BaCdLa2O5 (Immm)

This crystal was derived from BaMgLa2O5 (Immm; itself a constructed crystal) by replacing Mg by Cd.

Method
Structure relaxed by r2SCAN in our DFT code. Also run on that structure: the hybrid HSE06 (our DFT code). Relaxed separately: PBEsol (our DFT code) and the machine-learned potential MACE-MPA-0.

Computing times, on virtual CPUs of a shared AMD EPYC server
Method | k-points | One run
r2SCAN (our DFT code) | 6×6×6 | 56 s on 1 CPU
PBEsol (our DFT code) | 6×6×6 | 28 s on 1 CPU
OFR2 (VASP) | 6×6×6 | not given
r2SCAN+D3(BJ)-ATM (our DFT code) | 6×6×6 | 39 s on 1 CPU
TPSSh (VASP) | 4×4×4 | not given
HSE06 (our DFT code) | 4×4×4 | 81 s on 2 CPUs
MACE-MPA-0 | n/a | under 1 s on 1 CPU
One run is the wall time to compute the 9-atom cell from scratch, at fixed geometry with those k-points, plus any analysis of its bands, orbitals and charges, which differs between methods.

A machine-learned potential finds that this structure, once disturbed, distorts and gains at least 47 meV per atom.

Structure
{"space_group": "Immm (No. 71)", "abc_angstrom": [4.081, 6.101, 12.321], "angles": [90, 90, 90], "sites": [["O", "2d", 0, 0.5, 0], ["O", "8l", 0, 0.249, 0.3483], ["Cd", "2c", 0, 0, 0.5], ["Ba", "2a", 0, 0, 0], ["La", "4j", 0, 0.5, 0.2055]]}

La has 7 O at 2.33 to 2.63 Å; Cd has 6 O at 2.04 to 2.41 Å.

Properties
Property | r2SCAN | HSE06 | PBEsol | MACE-MPA-0
Band gap (eV) | 2.12 | 3.07 | 1.70 | n/a
Formation energy (eV/atom) | −2.874 | n/a | −2.670 | −2.771
Volume per atom (Å³) | 17.04 | n/a | 16.65 | 17.33
Harmonic-mean electron mass (m_e) | 0.815 | n/a | 0.795 | n/a
Harmonic-mean hole mass (m_e) | 1.07 | n/a | 1.02 | n/a
Mean electronic permittivity | 4.38 | n/a | 4.84 | n/a

In r2SCAN the gap is indirect; the valence edge is mainly O p; the conduction edge is mainly Ba d and La d.

Stability
At 0 K, r2SCAN finds it unstable, with imaginary vibration at the zone centre (down to 148i cm⁻¹).